Relaxed structures from a DFT study of a neutral Al atom on Si's site in clean Si(001)-2×1, with its top layer of Sb

They can include metastable forms and reference structures, such as a clean host or a free molecule. Learned potentials proposed many of the starting structures, and made any amorphous part.

A slab (AlH32Sb16Si207, net moment 1 μB), relaxed in r2SCAN+rVV10 with the first 64 atoms held:
256
Lattice="15.3748 0 0 0 15.3748 0 0 0 32.5" pbc="T T F"
H 1.133 1.922 6
H 2.711 1.922 6
H 4.977 1.922 6
H 6.554 1.922 6
H 8.82 1.922 6
H 10.398 1.922 6
H 12.664 1.922 6
H 14.242 1.922 6
H 1.133 5.766 6
H 2.711 5.766 6
H 4.977 5.766 6
H 6.554 5.766 6
H 8.82 5.766 6
H 10.398 5.766 6
H 12.664 5.766 6
H 14.242 5.766 6
H 1.133 9.609 6
H 2.711 9.609 6
H 4.977 9.609 6
H 6.554 9.609 6
H 8.82 9.609 6
H 10.398 9.609 6
H 12.664 9.609 6
H 14.242 9.609 6
H 1.133 13.453 6
H 2.711 13.453 6
H 4.977 13.453 6
H 6.554 13.453 6
H 8.82 13.453 6
H 10.398 13.453 6
H 12.664 13.453 6
H 14.242 13.453 6
Si 0 1.922 6.968
Si 3.844 1.922 6.968
Si 7.687 1.922 6.968
Si 11.531 1.922 6.968
Si 0 5.766 6.968
Si 3.844 5.766 6.968
Si 7.687 5.766 6.968
Si 11.531 5.766 6.968
Si 0 9.609 6.968
Si 3.844 9.609 6.968
Si 7.687 9.609 6.968
Si 11.531 9.609 6.968
Si 0 13.453 6.968
Si 3.844 13.453 6.968
Si 7.687 13.453 6.968
Si 11.531 13.453 6.968
Si 0 0 8.327
Si 3.844 0 8.327
Si 7.687 0 8.327
Si 11.531 0 8.327
Si 0 3.844 8.327
Si 3.844 3.844 8.327
Si 7.687 3.844 8.327
Si 11.531 3.844 8.327
Si 0 7.687 8.327
Si 3.844 7.687 8.327
Si 7.687 7.687 8.327
Si 11.531 7.687 8.327
Si 0 11.531 8.327
Si 3.844 11.531 8.327
Si 7.687 11.531 8.327
Si 11.531 11.531 8.327
Si 1.922 0 9.681
Si 5.766 0 9.687
Si 9.609 0 9.681
Si 13.453 0 9.687
Si 1.922 3.843 9.682
Si 5.766 3.844 9.687
Si 9.609 3.844 9.682
Si 13.453 3.844 9.688
Si 1.922 7.688 9.682
Si 5.766 7.687 9.687
Si 9.609 7.688 9.681
Si 13.453 7.688 9.688
Si 1.922 11.531 9.681
Si 5.766 11.531 9.687
Si 9.609 11.531 9.681
Si 13.453 11.531 9.687
Si 1.922 1.921 11.038
Si 5.766 1.922 11.048
Si 9.609 1.922 11.037
Si 13.453 1.921 11.049
Si 1.922 5.766 11.037
Si 5.766 5.765 11.048
Si 9.609 5.766 11.037
Si 13.453 5.766 11.048
Si 1.923 9.61 11.038
Si 5.766 9.609 11.048
Si 9.609 9.61 11.037
Si 13.453 9.61 11.049
Si 1.923 13.453 11.036
Si 5.766 13.453 11.047
Si 9.608 13.453 11.036
Si 13.452 13.453 11.048
Si 0.007 1.92 12.402
Si 3.838 1.921 12.402
Si 7.693 1.922 12.402
Si 11.524 1.922 12.402
Si 0.007 5.766 12.401
Si 3.838 5.765 12.402
Si 7.693 5.766 12.402
Si 11.524 5.766 12.401
Si 0.007 9.611 12.402
Si 3.838 9.61 12.402
Si 7.693 9.609 12.402
Si 11.524 9.61 12.402
Si 0.007 13.453 12.398
Si 3.839 13.453 12.402
Si 7.693 13.453 12.401
Si 11.522 13.453 12.401
Si 3.836 -0.001 13.762
Si 7.696 -0.001 13.761
Si 11.519 -0.001 13.761
Si 0.01 3.843 13.759
Si 3.835 3.843 13.761
Si 7.697 3.843 13.761
Si 11.52 3.844 13.76
Si 0.01 7.688 13.759
Si 3.835 7.688 13.761
Si 7.697 7.687 13.761
Si 11.52 7.688 13.76
Si 0.011 11.534 13.759
Si 3.836 11.532 13.762
Si 7.696 11.531 13.761
Si 11.519 11.532 13.761
Si 0.011 15.371 13.759
Si 5.767 0 15.103
Si 9.606 0 15.142
Si 1.922 3.843 15.139
Si 5.766 3.844 15.101
Si 9.608 3.844 15.141
Si 13.453 3.843 15.096
Si 1.922 7.688 15.139
Si 5.766 7.687 15.101
Si 9.608 7.687 15.141
Si 13.453 7.688 15.096
Si 1.923 11.534 15.139
Si 5.767 11.531 15.103
Si 9.606 11.531 15.142
Si 13.453 11.535 15.095
Si 1.923 15.372 15.139
Si 13.452 15.371 15.095
Si 13.453 1.918 16.441
Si 13.453 5.766 16.445
Si 13.453 9.614 16.442
Si 1.921 1.919 16.504
Si 5.766 1.922 16.453
Si 9.606 1.923 16.509
Si 1.922 5.766 16.505
Si 5.766 5.765 16.452
Si 9.607 5.766 16.509
Si 1.921 9.612 16.504
Si 5.766 9.608 16.453
Si 9.606 9.609 16.509
Si 1.927 13.453 16.512
Si 5.768 13.453 16.456
Si 9.607 13.453 16.511
Si 13.451 13.453 16.452
Si 3.871 1.921 17.835
Si 7.655 1.93 17.845
Si 11.564 1.919 17.829
Si 15.342 1.919 17.831
Si 3.873 5.766 17.837
Si 7.656 5.766 17.842
Si 11.563 5.766 17.833
Si 15.343 5.766 17.833
Si 3.871 9.61 17.835
Si 7.655 9.601 17.846
Si 11.564 9.611 17.829
Si 15.342 9.612 17.831
Si 3.881 13.453 17.848
Si 7.658 13.453 17.847
Si 11.558 13.452 17.842
Si 15.346 13.453 17.835
Si 3.892 0.006 19.204
Si 7.645 0.006 19.203
Si 11.573 0.003 19.196
Si 15.334 -0.001 19.193
Si 3.883 3.841 19.193
Si 7.642 3.85 19.211
Si 11.576 3.838 19.183
Si 15.328 3.84 19.187
Si 3.883 7.691 19.193
Si 7.642 7.681 19.212
Si 11.575 7.693 19.184
Si 15.328 7.691 19.187
Si 3.891 11.526 19.204
Si 7.645 11.525 19.203
Si 11.572 11.527 19.197
Si 15.334 11.532 19.193
Si 1.923 0.001 20.467
Si 9.61 0.011 20.473
Si 1.914 3.842 20.459
Si 9.623 3.859 20.46
Si 1.914 7.689 20.459
Si 9.623 7.669 20.461
Si 1.922 11.53 20.468
Si 9.609 11.518 20.475
Si 13.451 3.844 20.631
Si 5.75 3.865 20.646
Si 5.75 7.667 20.646
Si 13.451 7.688 20.631
Si 13.454 11.532 20.636
Si 13.454 15.373 20.635
Si 5.772 0.014 20.654
Si 5.772 11.518 20.655
Si 1.923 1.924 21.791
Si 9.619 1.942 21.794
Si 1.877 5.766 21.78
Si 9.61 5.763 21.798
Si 1.922 9.607 21.791
Si 9.617 9.585 21.796
Si 1.922 13.453 21.792
Si 9.613 13.452 21.785
Si 13.461 1.92 22.025
Si 13.448 5.766 22.027
Si 13.459 9.611 22.026
Si 5.76 13.454 22.036
Si 13.455 13.453 22.033
Si 5.769 1.947 22.052
Si 5.709 5.766 22.067
Si 5.768 9.585 22.053
Si 0.087 5.766 23.25
Si 3.668 5.766 23.234
Si 11.427 5.764 23.231
Si 7.8 13.454 23.235
Si 0.114 1.921 23.251
Si 3.726 1.931 23.261
Si 11.434 1.929 23.25
Si 7.817 1.995 23.265
Si 7.815 9.537 23.269
Si 0.113 9.609 23.251
Si 3.725 9.601 23.262
Si 11.433 9.599 23.252
Si 0.114 13.453 23.255
Si 3.727 13.453 23.259
Si 11.418 13.452 23.252
Al 7.776 5.769 23.361
Sb 0.446 0.001 24.937
Sb 3.393 0.004 24.94
Sb 8.151 0.017 24.944
Sb 11.088 0.004 24.94
Sb 0.421 3.844 24.935
Sb 3.364 3.857 24.935
Sb 0.42 7.686 24.935
Sb 3.364 7.675 24.935
Sb 0.446 11.529 24.937
Sb 3.393 11.528 24.94
Sb 8.149 11.518 24.944
Sb 11.086 11.526 24.94
Sb 11.181 3.848 24.956
Sb 11.179 7.681 24.957
Sb 8.273 3.759 25.136
Sb 8.272 7.767 25.141

A slab (AlH32Sb16Si207, net moment 1 μB), relaxed in r2SCAN+rVV10 with the first 64 atoms held:
256
Lattice="15.3748 0 0 0 15.3748 0 0 0 32.5" pbc="T T F"
H 1.133 1.922 6
H 2.711 1.922 6
H 4.977 1.922 6
H 6.554 1.922 6
H 8.82 1.922 6
H 10.398 1.922 6
H 12.664 1.922 6
H 14.242 1.922 6
H 1.133 5.766 6
H 2.711 5.766 6
H 4.977 5.766 6
H 6.554 5.766 6
H 8.82 5.766 6
H 10.398 5.766 6
H 12.664 5.766 6
H 14.242 5.766 6
H 1.133 9.609 6
H 2.711 9.609 6
H 4.977 9.609 6
H 6.554 9.609 6
H 8.82 9.609 6
H 10.398 9.609 6
H 12.664 9.609 6
H 14.242 9.609 6
H 1.133 13.453 6
H 2.711 13.453 6
H 4.977 13.453 6
H 6.554 13.453 6
H 8.82 13.453 6
H 10.398 13.453 6
H 12.664 13.453 6
H 14.242 13.453 6
Si 0 1.922 6.968
Si 3.844 1.922 6.968
Si 7.687 1.922 6.968
Si 11.531 1.922 6.968
Si 0 5.766 6.968
Si 3.844 5.766 6.968
Si 7.687 5.766 6.968
Si 11.531 5.766 6.968
Si 0 9.609 6.968
Si 3.844 9.609 6.968
Si 7.687 9.609 6.968
Si 11.531 9.609 6.968
Si 0 13.453 6.968
Si 3.844 13.453 6.968
Si 7.687 13.453 6.968
Si 11.531 13.453 6.968
Si 0 0 8.327
Si 3.844 0 8.327
Si 7.687 0 8.327
Si 11.531 0 8.327
Si 0 3.844 8.327
Si 3.844 3.844 8.327
Si 7.687 3.844 8.327
Si 11.531 3.844 8.327
Si 0 7.687 8.327
Si 3.844 7.687 8.327
Si 7.687 7.687 8.327
Si 11.531 7.687 8.327
Si 0 11.531 8.327
Si 3.844 11.531 8.327
Si 7.687 11.531 8.327
Si 11.531 11.531 8.327
Si 1.922 0 9.682
Si 5.766 0 9.687
Si 9.609 0 9.682
Si 13.453 0.001 9.687
Si 1.922 3.844 9.682
Si 5.766 3.844 9.687
Si 9.609 3.844 9.682
Si 13.453 3.844 9.687
Si 1.922 7.687 9.682
Si 5.766 7.687 9.687
Si 9.609 7.688 9.682
Si 13.453 7.688 9.687
Si 1.922 11.531 9.682
Si 5.765 11.531 9.687
Si 9.609 11.531 9.682
Si 13.453 11.53 9.687
Si 1.922 1.922 11.038
Si 5.766 1.922 11.047
Si 9.609 1.922 11.038
Si 13.453 1.922 11.049
Si 1.922 5.766 11.038
Si 5.766 5.766 11.047
Si 9.609 5.766 11.038
Si 13.453 5.766 11.047
Si 1.922 9.61 11.038
Si 5.766 9.609 11.047
Si 9.609 9.61 11.038
Si 13.453 9.609 11.049
Si 1.922 13.453 11.038
Si 5.766 13.453 11.046
Si 9.609 13.453 11.038
Si 13.453 13.453 11.044
Si 0.007 1.922 12.402
Si 3.839 1.922 12.402
Si 7.693 1.922 12.402
Si 11.525 1.922 12.402
Si 0.006 5.766 12.401
Si 3.838 5.766 12.401
Si 7.693 5.766 12.401
Si 11.525 5.766 12.401
Si 0.006 9.609 12.402
Si 3.839 9.609 12.402
Si 7.692 9.609 12.402
Si 11.524 9.61 12.402
Si 0.004 13.453 12.399
Si 3.839 13.453 12.401
Si 7.692 13.453 12.401
Si 11.527 13.453 12.399
Si 3.836 0 13.761
Si 7.696 -0.001 13.76
Si 0.009 3.844 13.76
Si 3.834 3.844 13.761
Si 7.697 3.844 13.761
Si 11.522 3.844 13.76
Si 0.009 7.687 13.76
Si 3.834 7.688 13.761
Si 7.697 7.687 13.761
Si 11.522 7.687 13.76
Si 0.008 11.534 13.759
Si 3.835 11.532 13.76
Si 7.696 11.531 13.761
Si 11.524 11.533 13.759
Si 0.008 15.373 13.759
Si 11.524 15.373 13.759
Si 5.766 0 15.103
Si 13.453 0.002 15.101
Si 1.922 3.845 15.138
Si 5.766 3.845 15.1
Si 9.61 3.844 15.138
Si 13.453 3.845 15.1
Si 1.922 7.688 15.138
Si 5.766 7.686 15.1
Si 9.609 7.687 15.138
Si 13.453 7.687 15.1
Si 1.921 11.536 15.135
Si 5.766 11.531 15.103
Si 9.609 11.535 15.135
Si 13.453 11.531 15.101
Si 1.922 15.372 15.135
Si 9.61 15.371 15.135
Si 13.453 13.453 16.45
Si 1.918 1.919 16.499
Si 5.766 1.925 16.454
Si 9.614 1.917 16.498
Si 13.453 1.924 16.452
Si 1.923 5.767 16.507
Si 5.766 5.766 16.455
Si 9.608 5.765 16.507
Si 13.453 5.766 16.452
Si 1.918 9.615 16.498
Si 5.766 9.607 16.455
Si 9.614 9.613 16.499
Si 13.453 9.608 16.452
Si 1.927 13.454 16.508
Si 5.766 13.453 16.458
Si 9.605 13.453 16.508
Si 3.864 1.922 17.83
Si 7.668 1.92 17.829
Si 11.559 1.924 17.836
Si 15.347 1.926 17.836
Si 3.873 5.767 17.84
Si 7.659 5.765 17.84
Si 11.56 5.766 17.837
Si 15.346 5.767 17.837
Si 3.864 9.612 17.829
Si 7.667 9.61 17.83
Si 11.559 9.607 17.836
Si 15.347 9.608 17.836
Si 3.876 13.454 17.849
Si 7.655 13.453 17.849
Si 11.558 13.453 17.833
Si 15.348 13.454 17.833
Si 3.888 0.01 19.206
Si 7.644 0.008 19.206
Si 11.57 0 19.19
Si 15.336 0.001 19.19
Si 3.884 3.838 19.197
Si 7.648 3.835 19.196
Si 11.566 3.845 19.197
Si 15.34 3.847 19.197
Si 3.884 7.697 19.197
Si 7.648 7.693 19.197
Si 11.566 7.686 19.197
Si 15.34 7.688 19.197
Si 3.888 11.524 19.206
Si 7.644 11.522 19.206
Si 11.57 11.531 19.19
Si 15.336 11.533 19.19
Si 1.92 0.008 20.472
Si 9.612 0.006 20.472
Si 1.924 3.859 20.481
Si 9.608 3.856 20.481
Si 1.923 7.678 20.481
Si 9.608 7.675 20.481
Si 1.92 11.528 20.472
Si 9.612 11.525 20.472
Si 5.766 3.831 20.608
Si 13.453 3.842 20.628
Si 5.765 7.704 20.608
Si 13.453 7.691 20.628
Si 13.453 11.538 20.626
Si 13.453 15.37 20.626
Si 5.766 0.013 20.656
Si 5.766 11.52 20.656
Si 1.92 1.932 21.799
Si 9.613 1.929 21.799
Si 1.908 5.768 21.837
Si 9.623 5.765 21.837
Si 1.919 9.604 21.799
Si 9.612 9.601 21.799
Si 1.922 13.455 21.789
Si 9.61 13.453 21.789
Si 13.454 1.912 22.013
Si 13.453 5.766 22.012
Si 13.453 9.621 22.013
Si 5.766 13.454 22.044
Si 13.453 13.454 22.027
Si 5.767 1.946 22.064
Si 5.765 9.587 22.065
Al 5.766 5.766 22.16
Si 0.097 1.921 23.246
Si 11.435 1.919 23.246
Si 0.096 9.614 23.246
Si 11.435 9.612 23.246
Si 3.717 1.957 23.274
Si 7.816 1.954 23.275
Si 0.072 5.767 23.256
Si 11.459 5.766 23.256
Si 3.715 9.581 23.276
Si 7.815 9.578 23.276
Si 0.112 13.455 23.25
Si 3.728 13.456 23.251
Si 7.804 13.453 23.251
Si 11.42 13.453 23.25
Si 3.654 5.771 23.359
Si 7.878 5.767 23.359
Sb 0.443 0.002 24.934
Sb 3.388 0.005 24.94
Sb 8.145 0.002 24.94
Sb 11.09 0.002 24.934
Sb 0.33 3.837 24.943
Sb 11.203 3.837 24.943
Sb 0.328 7.697 24.943
Sb 11.203 7.696 24.943
Sb 0.442 11.532 24.934
Sb 3.386 11.532 24.941
Sb 8.144 11.53 24.941
Sb 11.089 11.531 24.934
Sb 3.266 3.833 25.009
Sb 8.266 3.83 25.01
Sb 3.264 7.704 25.011
Sb 8.267 7.701 25.011

A slab (AlH32Sb16Si207, net moment 1 μB), relaxed in r2SCAN+rVV10 with the first 64 atoms held:
256
Lattice="15.3748 0 0 0 15.3748 0 0 0 32.5" pbc="T T F"
H 1.133 1.922 6
H 2.711 1.922 6
H 4.977 1.922 6
H 6.554 1.922 6
H 8.82 1.922 6
H 10.398 1.922 6
H 12.664 1.922 6
H 14.242 1.922 6
H 1.133 5.766 6
H 2.711 5.766 6
H 4.977 5.766 6
H 6.554 5.766 6
H 8.82 5.766 6
H 10.398 5.766 6
H 12.664 5.766 6
H 14.242 5.766 6
H 1.133 9.609 6
H 2.711 9.609 6
H 4.977 9.609 6
H 6.554 9.609 6
H 8.82 9.609 6
H 10.398 9.609 6
H 12.664 9.609 6
H 14.242 9.609 6
H 1.133 13.453 6
H 2.711 13.453 6
H 4.977 13.453 6
H 6.554 13.453 6
H 8.82 13.453 6
H 10.398 13.453 6
H 12.664 13.453 6
H 14.242 13.453 6
Si 0 1.922 6.968
Si 3.844 1.922 6.968
Si 7.687 1.922 6.968
Si 11.531 1.922 6.968
Si 0 5.766 6.968
Si 3.844 5.766 6.968
Si 7.687 5.766 6.968
Si 11.531 5.766 6.968
Si 0 9.609 6.968
Si 3.844 9.609 6.968
Si 7.687 9.609 6.968
Si 11.531 9.609 6.968
Si 0 13.453 6.968
Si 3.844 13.453 6.968
Si 7.687 13.453 6.968
Si 11.531 13.453 6.968
Si 0 0 8.327
Si 3.844 0 8.327
Si 7.687 0 8.327
Si 11.531 0 8.327
Si 0 3.844 8.327
Si 3.844 3.844 8.327
Si 7.687 3.844 8.327
Si 11.531 3.844 8.327
Si 0 7.687 8.327
Si 3.844 7.687 8.327
Si 7.687 7.687 8.327
Si 11.531 7.687 8.327
Si 0 11.531 8.327
Si 3.844 11.531 8.327
Si 7.687 11.531 8.327
Si 11.531 11.531 8.327
Si 1.922 0.001 9.681
Si 5.766 0.001 9.687
Si 9.609 0.001 9.681
Si 13.453 0.001 9.687
Si 1.922 3.844 9.682
Si 5.766 3.844 9.687
Si 9.609 3.844 9.681
Si 13.453 3.844 9.687
Si 1.922 7.687 9.681
Si 5.766 7.687 9.687
Si 9.609 7.687 9.681
Si 13.453 7.687 9.687
Si 1.922 11.53 9.681
Si 5.766 11.531 9.687
Si 9.609 11.53 9.681
Si 13.453 11.531 9.687
Si 1.922 1.923 11.038
Si 5.766 1.922 11.048
Si 9.609 1.922 11.038
Si 13.452 1.923 11.048
Si 1.922 5.766 11.038
Si 5.766 5.766 11.049
Si 9.609 5.766 11.038
Si 13.452 5.766 11.049
Si 1.922 9.608 11.038
Si 5.766 9.609 11.048
Si 9.609 9.609 11.038
Si 13.452 9.609 11.048
Si 1.922 13.453 11.034
Si 5.766 13.453 11.047
Si 9.609 13.453 11.036
Si 13.452 13.453 11.047
Si 0.005 1.923 12.402
Si 3.838 1.924 12.402
Si 7.694 1.923 12.402
Si 11.524 1.923 12.402
Si 0.006 5.766 12.402
Si 3.838 5.766 12.402
Si 7.694 5.766 12.403
Si 11.524 5.766 12.403
Si 0.006 9.608 12.402
Si 3.838 9.608 12.402
Si 7.694 9.608 12.402
Si 11.524 9.608 12.402
Si 0.007 13.453 12.398
Si 3.837 13.453 12.398
Si 7.695 13.453 12.4
Si 11.524 13.453 12.4
Si 0.011 -0.001 13.757
Si 3.833 -0.001 13.757
Si 7.699 0 13.76
Si 11.52 0 13.76
Si 0.008 3.845 13.763
Si 3.835 3.845 13.762
Si 7.699 3.844 13.763
Si 11.52 3.844 13.763
Si 0.008 7.686 13.763
Si 3.835 7.687 13.762
Si 7.699 7.687 13.763
Si 11.52 7.687 13.763
Si 0.01 11.532 13.757
Si 3.833 11.532 13.757
Si 7.699 11.531 13.76
Si 11.52 11.531 13.76
Si 1.922 0 15.137
Si 9.609 0.002 15.141
Si 1.922 3.845 15.14
Si 5.767 3.846 15.102
Si 9.609 3.845 15.145
Si 13.451 3.846 15.103
Si 1.922 7.687 15.14
Si 5.768 7.686 15.102
Si 9.609 7.686 15.145
Si 13.451 7.685 15.103
Si 1.922 11.532 15.137
Si 5.766 11.534 15.095
Si 9.61 11.529 15.141
Si 13.453 11.532 15.095
Si 5.765 15.373 15.094
Si 13.453 15.372 15.095
Si 5.763 1.918 16.443
Si 13.456 1.918 16.445
Si 5.764 9.613 16.445
Si 13.455 9.612 16.446
Si 5.766 13.453 16.448
Si 13.453 13.453 16.448
Si 1.922 1.921 16.505
Si 9.61 1.923 16.513
Si 1.922 5.766 16.508
Si 5.773 5.766 16.459
Si 9.609 5.766 16.517
Si 13.446 5.766 16.46
Si 1.922 9.611 16.505
Si 9.61 9.608 16.513
Si 1.922 13.453 16.503
Si 9.61 13.453 16.508
Si 3.875 1.921 17.833
Si 7.65 1.92 17.834
Si 11.568 1.92 17.836
Si 15.344 1.921 17.834
Si 3.875 5.766 17.838
Si 15.343 5.766 17.838
Si 3.874 9.612 17.833
Si 7.652 9.611 17.836
Si 11.567 9.61 17.838
Si 15.345 9.611 17.834
Si 3.874 13.454 17.833
Si 7.657 13.453 17.837
Si 11.562 13.453 17.837
Si 15.346 13.453 17.834
Si 7.663 5.766 17.855
Si 11.555 5.765 17.856
Si 3.886 0 19.192
Si 7.644 0.001 19.196
Si 11.576 0 19.197
Si 15.333 -0.001 19.192
Si 3.888 3.842 19.192
Si 7.646 3.834 19.203
Si 11.572 3.835 19.205
Si 15.33 3.842 19.193
Si 3.887 7.692 19.192
Si 7.646 7.696 19.205
Si 11.572 7.695 19.208
Si 15.331 7.691 19.193
Si 3.886 11.534 19.193
Si 7.644 11.531 19.198
Si 11.576 11.531 19.198
Si 15.333 11.533 19.193
Si 1.922 0 20.464
Si 1.922 3.84 20.459
Si 9.607 3.784 20.469
Si 1.922 7.693 20.459
Si 9.607 7.753 20.472
Si 1.922 11.533 20.464
Si 9.61 11.553 20.468
Si 9.61 15.355 20.467
Si 5.763 3.844 20.641
Si 13.456 3.845 20.643
Si 5.761 7.691 20.641
Si 13.458 7.688 20.644
Si 5.763 11.535 20.638
Si 13.457 11.535 20.639
Si 5.763 15.373 20.637
Si 13.457 15.373 20.638
Si 1.923 1.921 21.789
Si 9.611 1.891 21.79
Si 1.925 5.766 21.775
Si 1.923 9.612 21.789
Si 9.611 9.643 21.796
Si 1.922 13.454 21.791
Si 9.61 13.454 21.796
Al 9.618 5.763 21.85
Si 5.761 1.92 22.029
Si 13.459 1.919 22.03
Si 5.727 5.768 22.034
Si 13.495 5.767 22.04
Si 5.761 9.615 22.031
Si 13.458 9.614 22.032
Si 5.765 13.455 22.035
Si 13.455 13.454 22.035
Si 7.793 1.915 23.248
Si 0.141 5.767 23.246
Si 3.708 5.767 23.246
Si 0.116 1.92 23.252
Si 3.73 1.92 23.252
Si 11.428 1.918 23.25
Si 7.684 5.773 23.319
Si 11.539 5.775 23.325
Si 0.116 9.613 23.253
Si 3.729 9.614 23.253
Si 7.791 9.623 23.254
Si 11.429 9.62 23.256
Si 0.114 13.454 23.254
Si 3.73 13.454 23.254
Si 7.8 13.457 23.255
Si 11.42 13.457 23.255
Sb 0.449 0.001 24.938
Sb 3.397 0.001 24.938
Sb 8.134 0.001 24.942
Sb 11.086 0.001 24.941
Sb 0.453 3.845 24.931
Sb 3.398 3.845 24.931
Sb 8.12 3.831 24.934
Sb 11.108 3.831 24.941
Sb 0.452 7.688 24.932
Sb 3.397 7.688 24.931
Sb 8.12 7.709 24.941
Sb 0.449 11.532 24.938
Sb 3.396 11.533 24.939
Sb 8.134 11.54 24.943
Sb 11.086 11.54 24.943
Sb 11.108 7.711 24.951
